Relaxed structures from a DFT study of an O vacancy in a stack of orthorhombic Hf0.5Zr0.5O2 between TiN(111) electrodes with 5.6 more O per nm²

They can include metastable forms and reference structures, such as a clean host or a free molecule. Learned potentials proposed many of the starting structures, and made any amorphous part.

A periodic cell (Hf36N60O161Ti80Zr36, net moment 1 μB), relaxed in r2SCAN:
373
Lattice="15.1531 0 0 0 10.5307 0 -0.4786 1.3889 25.1728" pbc="T T T"
Ti 1.71 2.515 0.028
Ti 7.672 2.538 0.016
Ti 4.644 2.582 0.029
Ti 9.169 5.123 0.035
Ti 6.127 5.208 0.009
Ti 12.28 5.278 0
Ti 1.683 7.791 0.048
Ti 7.717 7.815 0.009
Ti 10.691 7.842 0.012
Ti 4.625 7.86 0.019
Ti 9.174 10.37 0.04
Ti 3.184 5.145 0.078
Ti 3.149 10.385 0.054
N 13.755 0.858 1.039
N 12.23 3.474 0.982
N 1.641 0.79 1.131
N 4.663 0.805 1.127
N 7.676 0.797 1.127
N 10.701 0.805 1.082
N 6.169 3.45 1.122
N 0.165 3.451 1.072
N 1.625 6.048 1.12
N 7.679 6.06 1.123
N 10.732 6.052 1.068
N 13.765 6.112 1.109
N 0.12 8.719 1.081
N 6.177 8.712 1.111
N 12.248 8.742 1.069
N 3.165 3.421 1.176
N 9.166 3.405 1.151
N 4.667 6.091 1.151
N 3.153 8.683 1.18
N 9.195 8.667 1.157
Ti 12.254 1.716 2.237
Ti 13.769 4.336 2.236
Ti 0.096 1.69 2.272
Ti 3.139 1.681 2.309
Ti 6.175 1.697 2.312
Ti 9.21 1.681 2.288
Ti 1.635 4.313 2.296
Ti 4.677 4.308 2.339
Ti 7.671 4.302 2.319
Ti 10.712 4.299 2.257
Ti 0.098 6.965 2.295
Ti 3.171 6.959 2.33
Ti 6.174 6.963 2.308
Ti 9.21 6.952 2.299
Ti 12.253 6.975 2.287
Ti 1.638 9.582 2.298
Ti 4.665 9.573 2.326
Ti 7.687 9.573 2.315
Ti 10.716 9.579 2.274
Ti 13.757 9.624 2.258
N 1.624 2.57 3.538
N 10.729 2.57 3.518
N 13.755 2.579 3.503
N 0.112 5.206 3.524
N 9.205 5.186 3.538
N 12.246 5.208 3.501
N 1.62 7.835 3.543
N 10.734 7.835 3.53
N 13.756 7.848 3.521
N 0.111 10.478 3.528
N 9.202 10.458 3.543
N 12.246 10.489 3.501
N 7.693 2.549 3.568
N 4.668 2.555 3.571
N 3.146 5.2 3.559
N 6.175 5.185 3.569
N 4.671 7.828 3.575
N 7.694 7.815 3.565
N 3.151 10.467 3.559
N 6.176 10.452 3.564
Ti 12.255 3.467 4.741
Ti 1.621 0.831 4.782
Ti 4.673 0.813 4.81
Ti 7.676 0.785 4.818
Ti 10.725 0.822 4.77
Ti 13.759 0.811 4.772
Ti 6.196 3.416 4.841
Ti 0.101 3.457 4.773
Ti 3.148 3.45 4.801
Ti 9.214 3.453 4.782
Ti 7.676 6.045 4.814
Ti 1.619 6.091 4.786
Ti 4.668 6.075 4.807
Ti 10.72 6.074 4.766
Ti 13.766 6.071 4.779
Ti 0.099 8.723 4.782
Ti 3.142 8.716 4.802
Ti 6.193 8.681 4.827
Ti 9.21 8.715 4.776
Ti 12.261 8.738 4.75
N 3.147 1.719 5.947
N 10.737 4.353 5.914
N 12.251 6.977 5.936
N 10.734 9.629 5.902
N 0.115 1.7 5.98
N 6.179 1.652 6.04
N 9.22 1.68 5.973
N 12.249 1.715 5.951
N 1.617 4.345 5.955
N 4.652 4.306 5.995
N 7.704 4.286 6.025
N 13.752 4.331 5.957
N 6.173 6.912 6.024
N 9.222 6.937 5.964
N 0.115 6.962 5.984
N 3.143 6.984 5.953
N 1.625 9.616 5.956
N 4.651 9.579 5.985
N 7.705 9.556 6.016
N 13.745 9.607 5.971
Ti 1.672 2.599 7.044
Ti 10.746 2.635 7.025
Ti 12.21 5.207 7.015
Ti 3.113 5.252 7.044
Ti 1.664 7.867 7.047
Ti 10.749 7.913 6.994
Ti 12.191 10.478 7.038
Ti 7.718 2.515 7.098
Ti 4.627 2.562 7.091
Ti 13.754 2.607 7.06
Ti 6.166 5.141 7.097
Ti 0.112 5.199 7.076
Ti 9.252 5.183 7.066
Ti 4.639 7.845 7.081
Ti 7.711 7.784 7.076
Ti 13.745 7.86 7.06
Ti 6.163 10.393 7.105
Ti 0.122 10.473 7.06
Ti 3.123 10.527 7.053
Ti 9.257 10.453 7.064
O 10.764 6.152 8.213
O 1.607 0.879 8.333
O 10.734 0.896 8.253
O 3.149 3.515 8.284
O 1.614 6.131 8.34
O 3.152 8.787 8.28
O 12.27 3.52 8.354
O 9.321 8.594 8.434
O 12.225 8.737 8.377
O 7.522 0.694 8.547
O 13.958 0.82 8.535
O 9.352 3.319 8.521
O -0.073 3.461 8.544
O 4.523 5.938 8.517
O 6.328 8.585 8.498
O 4.547 0.68 8.555
O 6.382 3.315 8.564
O 7.49 5.949 8.553
O 13.926 6.093 8.563
O -0.054 8.716 8.55
Hf 0.462 1.805 9.781
Hf 5.858 6.875 9.806
Hf 0.484 7.052 9.791
Hf 8.064 9.536 9.835
Hf 13.485 9.686 9.781
Hf 5.903 1.6 9.873
Hf 8.071 4.25 9.866
Hf 13.387 4.463 9.852
Hf 10.688 7.286 9.87
Hf 10.647 1.997 9.984
Hf 3.306 4.595 10.013
Hf 3.332 9.864 10.009
O 9.387 5.837 10.588
O 12.098 11.091 10.61
O 1.844 3.187 10.658
O 1.88 8.447 10.663
O 4.606 8.416 10.745
O 9.358 11.059 10.709
O 4.595 3.133 10.757
O 12.009 5.913 10.792
O 1.94 0.643 10.867
O 11.993 3.292 10.888
O 1.925 5.905 10.885
O 7.079 8.065 10.925
O 12.077 8.51 10.905
O 7.119 2.772 11.013
O 6.855 10.665 11.036
O 14.494 3.203 11.136
O 6.849 5.432 11.053
O 9.493 8.555 11.07
O 14.601 11.07 11.13
O 9.459 3.27 11.222
O 14.58 5.818 11.151
O 4.498 5.904 11.205
O 14.565 8.456 11.162
O 4.51 0.635 11.265
Zr 10.865 9.964 12.033
Zr 13.044 1.908 12.13
Zr 3.101 2.097 12.081
Zr 8.218 6.833 12.143
Zr 3.153 7.371 12.085
Zr 0.92 4.542 12.178
Zr 13.157 7.204 12.199
Zr 0.945 9.812 12.168
Zr 8.388 1.65 12.334
Zr 10.68 4.744 12.281
Zr 5.55 4.275 12.399
Zr 5.562 9.595 12.421
O 10.018 6.835 12.951
O 1.687 3.052 13.437
O 11.854 3.146 13.395
O 12.351 5.703 13.404
O 2.177 5.819 13.44
O 1.742 8.315 13.447
O 11.913 8.441 13.436
O 12.328 10.916 13.39
O 2.161 11.094 13.444
O 6.87 3.1 13.533
O 7.182 8.326 13.516
O 7.049 11.032 13.531
O 7.232 5.718 13.588
O 4.513 7.894 13.624
O 9.608 10.367 13.598
O 4.345 2.615 13.683
O 14.234 2.412 13.859
O -0.197 5.061 13.901
O 14.299 7.696 13.886
O -0.193 10.325 13.884
O 9.199 2.437 14.029
O 4.792 5.21 14.055
O 4.758 10.46 14.099
O 10.061 4.866 14.374
Hf 10.92 1.527 14.557
Hf 13.259 4.149 14.635
Hf 3.102 4.207 14.635
Hf 0.746 1.538 14.698
Hf 0.807 6.799 14.71
Hf 13.294 9.432 14.682
Hf 3.086 9.481 14.666
Hf 5.823 1.63 14.791
Hf 8.207 4.147 14.795
Hf 5.938 6.834 14.785
Hf 10.993 6.771 14.75
Hf 8.098 9.624 14.81
O 11.884 2.87 15.882
O 12.323 5.561 15.905
O 12.014 8.156 15.945
O 12.207 10.787 15.91
O 1.803 2.913 15.953
O 2.167 5.532 15.968
O 1.834 8.164 15.969
O 9.435 8.722 16.017
O 2.125 10.802 15.974
O 6.861 2.897 16.082
O 7.208 5.54 16.066
O 6.889 8.225 16.068
O 7.109 10.819 16.08
O 9.748 11.408 16.225
O -0.262 0.996 16.438
O 4.212 3.637 16.356
O 14.269 3.635 16.408
O 4.193 8.902 16.37
O 14.34 8.913 16.429
O 4.776 1.048 16.532
O -0.188 6.275 16.452
O 4.848 6.325 16.488
O 9.9 6.305 16.468
O 9.185 3.579 16.574
Zr 10.871 4.516 17.116
Zr 13.231 1.877 17.198
Zr 0.764 4.516 17.241
Zr 13.32 7.152 17.232
Zr 10.86 9.743 17.152
Zr 8.267 1.842 17.331
Zr 3.137 1.923 17.287
Zr 5.801 4.513 17.326
Zr 8.24 7.13 17.307
Zr 3.184 7.161 17.277
Zr 0.777 9.8 17.295
Zr 5.733 9.787 17.361
O 11.862 3.171 18.439
O 12.232 5.809 18.423
O 11.906 8.455 18.468
O 12.191 11.07 18.501
O 1.79 3.234 18.575
O 2.125 5.848 18.564
O 7.175 5.9 18.599
O 1.826 8.483 18.585
O 2.094 11.143 18.588
O 7.11 11.153 18.6
O 6.865 3.27 18.667
O 6.883 8.527 18.65
O 9.712 10.458 18.737
O 9.818 5.148 18.833
O 14.286 2.502 18.904
O -0.298 5.167 18.937
O 9.323 7.872 18.868
O 9.244 2.51 19.029
O 4.201 2.586 18.989
O 4.735 5.19 18.994
O 14.31 7.818 18.954
O 4.251 7.858 18.965
O -0.286 10.418 19.015
O 4.71 10.459 19.033
Hf 13.185 4.23 19.678
Hf 10.933 6.849 19.695
Hf 0.716 1.641 19.825
Hf 10.891 1.601 19.763
Hf 5.824 1.667 19.831
Hf 3.118 4.264 19.846
Hf 8.303 4.286 19.846
Hf 0.743 6.873 19.782
Hf 5.846 6.914 19.843
Hf 13.2 9.492 19.763
Hf 3.135 9.509 19.871
Hf 8.248 9.55 19.856
O 12.186 5.541 20.925
O 11.873 2.912 21.013
O 11.847 8.183 21.025
O 7.105 5.5 21.123
O 7.103 10.782 21.115
O 12.184 10.866 21.12
O 1.719 2.934 21.169
O 2.075 5.578 21.159
O 9.667 6.111 21.164
O 1.689 8.209 21.187
O 2.123 10.831 21.181
O 9.665 11.328 21.246
O 6.788 2.902 21.277
O 14.242 3.596 21.312
O 6.82 8.145 21.278
O 4.707 6.226 21.414
O -0.34 6.299 21.396
O 9.281 8.741 21.439
O 14.168 8.935 21.438
O 4.741 11.502 21.443
O 9.288 3.495 21.463
O 4.143 3.58 21.532
O 4.142 8.81 21.547
O -0.315 11.504 21.509
Zr 10.834 9.737 22.227
Zr 8.235 1.832 22.259
Zr 3.15 1.877 22.296
Zr 13.298 2.04 22.348
Zr 10.86 4.638 22.285
Zr 8.274 6.962 22.333
Zr 0.61 9.757 22.28
Zr 5.688 4.629 22.41
Zr 0.471 4.653 22.368
Zr 3.117 7.047 22.356
Zr 5.692 9.856 22.399
Zr 13.282 7.203 22.513
O 11.695 6.22 23.297
O 14.066 5.442 23.597
O 11.813 3.181 23.712
O 9.468 5.377 23.686
O -0.325 2.985 23.803
O 6.964 5.8 23.784
O -0.279 8.382 23.822
O 11.811 8.719 23.753
O 7.151 11 23.789
O 5.67 3.177 23.934
O 1.455 5.721 23.881
O 4.187 5.703 23.865
O 1.2 10.909 23.924
O 10.176 10.915 23.89
O 4.178 10.959 23.87
O 13.29 11.128 23.874
O 8.618 2.866 23.987
O 2.699 2.98 23.974
O 8.682 8.21 23.966
O 2.684 8.287 23.965
O 5.676 8.464 23.955
Ti 10.127 3.939 25.136
Ti 13.357 4.013 25.074
Ti -0.385 6.615 25.104
Ti 13.285 9.246 25.112
Ti -0.322 11.875 25.148
Ti 11.743 11.89 25.133
Ti 5.682 11.856 25.164

A periodic cell (Hf36N60O161Ti80Zr36), relaxed in r2SCAN:
373
Lattice="15.1531 0 0 0 10.5307 0 -0.4786 1.3889 25.1728" pbc="T T T"
Ti 1.724 2.5 0.028
Ti 7.699 2.522 0.015
Ti 4.673 2.57 0.019
Ti 9.19 5.095 0.033
Ti 6.158 5.196 0
Ti 12.296 5.247 0.017
Ti 1.701 7.78 0.043
Ti 4.655 7.843 0.013
Ti 7.736 7.802 0.007
Ti 10.731 7.82 0.021
Ti 9.194 10.349 0.038
Ti 3.174 10.371 0.048
Ti 3.209 5.127 0.071
N 12.253 3.459 1
N 1.668 0.775 1.13
N 4.688 0.79 1.121
N 7.701 0.78 1.128
N 10.721 0.777 1.096
N 13.778 0.842 1.052
N 0.186 3.441 1.075
N 6.196 3.436 1.117
N 1.651 6.034 1.117
N 7.704 6.046 1.122
N 10.751 6.023 1.073
N 4.693 6.075 1.143
N 13.784 6.09 1.119
N 0.137 8.706 1.073
N 6.203 8.697 1.109
N 12.274 8.723 1.079
N 3.192 3.403 1.169
N 9.191 3.38 1.161
N 9.222 8.644 1.158
N 3.178 8.665 1.172
Ti 13.792 4.32 2.246
Ti 0.123 1.669 2.279
Ti 3.164 1.665 2.307
Ti 6.199 1.677 2.308
Ti 9.229 1.657 2.3
Ti 12.28 1.696 2.251
Ti 1.664 4.299 2.296
Ti 4.703 4.293 2.334
Ti 7.694 4.284 2.324
Ti 10.729 4.281 2.273
Ti 0.12 6.943 2.296
Ti 3.193 6.943 2.325
Ti 6.199 6.941 2.306
Ti 9.232 6.93 2.303
Ti 12.277 6.955 2.295
Ti 1.668 9.57 2.296
Ti 4.69 9.554 2.322
Ti 7.71 9.553 2.323
Ti 10.735 9.563 2.284
Ti 13.778 9.605 2.262
N 10.749 2.548 3.528
N 1.649 2.553 3.538
N 13.779 2.566 3.507
N 0.136 5.191 3.528
N 12.265 5.191 3.513
N 1.645 7.817 3.538
N 10.754 7.812 3.539
N 13.78 7.832 3.522
N 0.135 10.46 3.527
N 12.267 10.467 3.509
N 4.691 2.536 3.568
N 7.714 2.528 3.572
N 3.173 5.182 3.559
N 6.199 5.164 3.572
N 9.225 5.163 3.552
N 4.695 7.808 3.575
N 7.717 7.794 3.571
N 3.176 10.447 3.558
N 6.199 10.427 3.566
N 9.222 10.43 3.555
Ti 1.644 0.812 4.785
Ti 4.697 0.786 4.809
Ti 7.698 0.763 4.818
Ti 10.743 0.798 4.779
Ti 13.778 0.801 4.771
Ti 0.129 3.44 4.769
Ti 3.168 3.428 4.803
Ti 6.213 3.385 4.841
Ti 9.236 3.426 4.799
Ti 12.275 3.445 4.753
Ti 7.699 6.031 4.818
Ti 1.645 6.074 4.788
Ti 4.696 6.051 4.81
Ti 10.739 6.056 4.784
Ti 13.783 6.06 4.786
Ti 0.128 8.705 4.774
Ti 3.164 8.693 4.803
Ti 6.213 8.65 4.838
Ti 9.236 8.685 4.798
Ti 12.281 8.711 4.76
N 12.269 1.703 5.945
N 10.748 4.332 5.938
N 10.751 9.601 5.932
N 6.193 1.624 6.029
N 0.141 1.682 5.977
N 3.168 1.697 5.953
N 9.245 1.653 5.977
N 7.722 4.249 6.043
N 1.645 4.325 5.953
N 4.674 4.283 5.998
N 13.767 4.321 5.968
N 0.143 6.948 5.977
N 6.194 6.887 6.031
N 9.248 6.918 5.977
N 3.169 6.965 5.96
N 12.27 6.965 5.952
N 4.674 9.548 5.995
N 7.724 9.515 6.04
N 1.648 9.594 5.955
N 13.771 9.592 5.964
Ti 1.69 2.582 7.048
Ti 10.773 2.604 7.034
Ti 12.21 5.207 7.031
Ti 10.777 7.878 7.037
Ti 12.217 10.477 7.027
Ti 7.729 2.445 7.11
Ti 4.657 2.542 7.097
Ti 13.777 2.583 7.054
Ti 6.187 5.118 7.106
Ti 0.147 5.189 7.065
Ti 3.141 5.231 7.051
Ti 9.254 5.187 7.089
Ti 7.735 7.713 7.109
Ti 1.684 7.848 7.052
Ti 4.662 7.811 7.098
Ti 13.781 7.85 7.057
Ti 6.189 10.383 7.105
Ti 9.258 10.447 7.087
Ti 0.147 10.454 7.062
Ti 3.146 10.499 7.051
O 1.627 0.857 8.337
O 10.753 0.867 8.269
O 3.164 3.498 8.289
O 12.296 3.498 8.331
O 1.627 6.121 8.34
O 10.748 6.154 8.28
O 3.165 8.765 8.287
O 12.304 8.777 8.311
O 4.559 0.638 8.538
O 7.553 0.634 8.527
O 13.969 0.811 8.53
O 6.351 3.243 8.524
O 9.36 3.266 8.524
O -0.034 3.439 8.53
O 4.556 5.908 8.531
O 7.549 5.894 8.521
O 13.974 6.076 8.541
O 6.368 8.523 8.536
O 9.353 8.532 8.503
O -0.036 8.707 8.541
Hf 0.468 1.78 9.786
Hf 13.453 4.422 9.787
Hf 0.463 7.041 9.796
Hf 13.458 9.679 9.78
Hf 5.872 1.565 9.889
Hf 8.044 4.197 9.875
Hf 5.867 6.818 9.896
Hf 8.008 9.453 9.851
Hf 10.613 1.947 10.002
Hf 3.301 4.583 10.023
Hf 10.573 7.196 10.027
Hf 3.31 9.847 10.022
O 12.072 5.798 10.635
O 12.083 11.078 10.632
O 1.842 3.179 10.655
O 9.266 5.737 10.715
O 1.843 8.444 10.658
O 4.601 3.127 10.779
O 4.605 8.407 10.776
O 12.016 8.519 10.831
O 9.307 11.062 10.752
O 1.913 0.633 10.873
O 7.218 2.601 10.94
O 12.014 3.259 10.859
O 6.651 5.191 10.897
O 1.903 5.895 10.875
O 7.179 7.871 10.969
O 6.719 10.512 10.951
O 14.509 3.19 11.137
O 14.575 11.077 11.139
O 14.563 5.823 11.163
O 14.505 8.447 11.15
O 9.431 8.626 11.166
O 4.453 0.654 11.267
O 9.482 3.294 11.26
O 4.432 5.935 11.26
Zr 13.045 1.913 12.146
Zr 3.079 2.107 12.095
Zr 10.841 4.704 12.095
Zr 3.086 7.379 12.097
Zr 10.842 9.99 12.066
Zr 0.897 4.552 12.178
Zr 13.04 7.201 12.169
Zr 0.906 9.818 12.172
O 10.637 6.829 12.307
Zr 8.431 1.676 12.401
Zr 5.472 4.325 12.423
Zr 5.493 9.594 12.434
Zr 8.454 7.016 12.453
O 1.652 3.059 13.441
O 11.822 3.203 13.4
O 12.386 5.648 13.382
O 7.077 5.742 13.427
O 2.128 5.845 13.44
O 11.892 8.542 13.429
O 12.302 10.979 13.415
O 2.12 11.104 13.448
O 6.869 3.102 13.459
O 1.666 8.333 13.452
O 6.994 8.365 13.455
O 7.041 11.001 13.458
O 4.318 2.647 13.702
O 4.382 7.923 13.674
O 9.626 10.498 13.687
O 9.641 5.231 13.782
O 14.196 2.438 13.884
O -0.197 5.063 13.928
O 14.209 7.704 13.878
O -0.23 10.352 13.887
O 9.217 2.562 14.066
O 4.713 5.23 14.096
O 4.706 10.488 14.103
Hf 10.888 6.899 14.543
Hf 10.913 1.595 14.605
Hf 0.719 1.559 14.706
Hf 5.831 1.612 14.737
Hf 3.03 4.23 14.659
Hf 8.096 4.226 14.727
Hf 13.248 4.19 14.666
Hf 0.728 6.825 14.706
Hf 5.864 6.868 14.737
Hf 3.029 9.498 14.672
Hf 8.134 9.508 14.731
Hf 13.255 9.487 14.689
O 12.187 5.607 15.846
O 11.857 2.955 15.896
O 11.854 8.229 15.893
O 12.201 10.86 15.922
O 1.751 2.942 15.962
O 6.791 2.975 16.01
O 2.1 5.578 15.972
O 7.129 5.599 15.983
O 1.76 8.205 15.972
O 6.802 8.255 16.006
O 2.089 10.839 15.981
O 7.141 10.876 15.987
O 9.821 6.346 16.311
O 9.818 1.051 16.356
O 4.122 3.694 16.402
O -0.283 6.302 16.448
O 14.254 8.949 16.436
O 4.129 8.959 16.401
O 9.2 8.973 16.407
O -0.293 1.031 16.453
O 4.78 1.108 16.506
O 9.153 3.718 16.46
O 14.227 3.682 16.452
O 4.791 6.379 16.491
Zr 10.837 4.594 17.14
Zr 8.205 1.937 17.25
Zr 13.2 1.928 17.211
Zr 8.224 7.187 17.233
Zr 13.204 7.206 17.17
Zr 10.834 9.843 17.209
Zr 3.117 1.949 17.284
Zr 0.729 4.561 17.261
Zr 5.744 4.573 17.283
Zr 3.13 7.209 17.276
Zr 0.729 9.83 17.295
Zr 5.757 9.841 17.267
O 12.193 5.854 18.408
O 11.828 3.22 18.451
O 7.134 5.905 18.531
O 11.858 8.483 18.459
O 12.188 11.123 18.521
O 7.14 11.157 18.535
O 1.76 3.259 18.575
O 6.818 3.274 18.587
O 2.082 5.884 18.564
O 1.781 8.525 18.584
O 6.805 8.535 18.59
O 2.073 11.164 18.582
O 9.774 5.207 18.84
O 14.255 2.53 18.93
O 9.225 7.838 18.934
O 14.256 7.837 18.921
O 9.783 10.452 18.928
O 9.204 2.55 18.975
O 4.158 2.591 19.012
O -0.316 5.19 18.971
O 4.711 5.205 18.993
O 4.169 7.852 19.006
O -0.306 10.445 19.026
O 4.72 10.472 18.991
Hf 13.158 4.266 19.692
Hf 10.894 6.9 19.71
Hf 0.7 1.667 19.82
Hf 5.817 1.666 19.777
Hf 10.847 1.654 19.763
Hf 3.087 4.293 19.844
Hf 8.22 4.308 19.791
Hf 0.693 6.922 19.771
Hf 5.821 6.931 19.786
Hf 3.132 9.547 19.843
Hf 8.182 9.538 19.804
Hf 13.17 9.517 19.757
O 12.163 5.589 20.921
O 11.843 2.966 21.028
O 11.82 8.241 21.02
O 7.098 5.564 21.079
O 7.105 10.841 21.079
O 12.195 10.916 21.127
O 1.701 2.971 21.167
O 6.764 2.97 21.192
O 2.065 5.617 21.164
O 1.682 8.244 21.181
O 6.805 8.202 21.212
O 2.118 10.866 21.171
O 14.21 3.629 21.335
O 9.692 6.221 21.253
O 9.233 3.602 21.432
O -0.355 6.337 21.406
O 4.721 6.278 21.412
O 14.163 8.957 21.42
O 4.744 11.549 21.421
O 9.721 11.496 21.374
O 4.12 3.634 21.541
O 4.133 8.868 21.547
O 9.225 8.858 21.46
O -0.313 11.539 21.518
Zr 8.198 1.914 22.238
Zr 10.818 9.803 22.222
Zr 3.147 1.917 22.27
Zr 13.271 2.054 22.337
Zr 10.842 4.668 22.286
Zr 3.126 7.101 22.316
Zr 8.228 7.068 22.29
Zr 0.601 9.791 22.266
Zr 0.455 4.69 22.363
Zr 5.687 4.672 22.392
Zr 5.688 9.913 22.396
Zr 13.261 7.245 22.516
O 11.695 6.253 23.306
O 14.053 5.467 23.608
O 11.83 3.186 23.723
O 11.843 8.768 23.716
O -0.3 3.007 23.816
O 9.532 5.315 23.765
O 7.003 5.82 23.753
O -0.265 8.387 23.811
O 7.168 11.004 23.774
O 5.711 3.185 23.906
O 1.445 5.696 23.907
O 4.21 5.702 23.858
O 5.708 8.469 23.929
O 1.217 10.902 23.927
O 10.212 10.891 23.947
O 4.213 10.952 23.859
O 13.31 11.15 23.879
O 8.648 2.848 23.99
O 2.723 2.966 23.978
O 8.711 8.187 23.973
O 2.707 8.269 23.968
Ti 13.381 3.991 25.081
Ti -0.36 6.615 25.105
Ti 13.3 9.209 25.106
Ti -0.304 11.88 25.144
Ti 11.767 11.871 25.147
Ti 10.169 3.911 25.16
Ti 5.711 11.845 25.161
